Relaxed crystal structures

NiPt (R-3m), relaxed in r2SCAN:
{"group": "R-3m", "cell": {"a": 2.702, "c": 12.707}, "sites": [["Ni", "3a", 0, 0, 0], ["Pt", "3b", 0, 0, 0.5]]}

NiPt (P63/mmc), relaxed in r2SCAN:
{"group": "P6_3/mmc", "cell": {"a": 2.691, "c": 8.461}, "sites": [["Pt", "2a", 0, 0, 0], ["Ni", "2c", "1/3", "2/3", 0.25]]}

NiPt (Fd-3m), relaxed in r2SCAN:
{"group": "Fd-3m", "origin": 2, "cell": {"a": 7.522}, "sites": [["Ni", "16c", 0, 0, 0], ["Pt", "16d", 0.5, 0.5, 0.5]]}

Ni5Pt3 (R-3m), relaxed in r2SCAN:
{"group": "R-3m", "cell": {"a": 5.287, "c": 12.637}, "sites": [["Ni", "3a", 0, 0, 0], ["Ni", "9e", 0.5, 0, 0], ["Ni", "3b", 0, 0, 0.5], ["Pt", "9d", 0.5, 0, 0.5]]}

NiPt7 (P-43m), relaxed in r2SCAN:
{"group": "P-43m", "cell": {"a": 7.805}, "sites": [["Ni", "4e", 0.1185, 0.1185, 0.1185], ["Pt", "4e", 0.6275, 0.6275, 0.6275], ["Pt", "12i", 0.3711, 0.3711, 0.123], ["Pt", "12i", 0.1199, 0.1199, 0.6333]]}

Ni9Pt7 (R-3m), relaxed in r2SCAN:
{"group": "R-3m", "cell": {"a": 5.307, "c": 25.722}, "sites": [["Ni", "3a", 0, 0, 0], ["Ni", "9e", 0.5, 0, 0], ["Pt", "3b", 0, 0, 0.5], ["Ni", "9d", 0.5, 0, 0.5], ["Ni", "6c", 0, 0, 0.2505], ["Pt", "18h", 0.501, 0.499, 0.2524]]}

Ni13Pt11 (P-3m1), relaxed in r2SCAN:
{"group": "P-3m1", "cell": {"a": 5.341, "c": 12.794}, "sites": [["Pt", "1a", 0, 0, 0], ["Ni", "3e", 0.5, 0, 0], ["Ni", "2d", "1/3", "2/3", 0.1676], ["Pt", "6i", 0.8321, 0.1679, 0.1717], ["Ni", "2d", "1/3", "2/3", 0.6662], ["Ni", "6i", 0.1718, 0.8282, 0.3323], ["Pt", "1b", 0, 0, 0.5], ["Pt", "3f", 0.5, 0, 0.5]]}

Ni13Pt11 (I4/mmm), relaxed in r2SCAN:
{"group": "I4/mmm", "cell": {"a": 5.385, "c": 21.503}, "sites": [["Ni", "2a", 0, 0, 0], ["Pt", "2b", 0, 0, 0.5], ["Pt", "4c", 0, 0.5, 0], ["Ni", "16m", 0.2464, 0.2464, 0.0818], ["Pt", "4e", 0, 0, 0.1641], ["Pt", "4e", 0, 0, 0.3324], ["Pt", "8g", 0, 0.5, 0.166], ["Ni", "8f", 0.25, 0.25, 0.25]]}
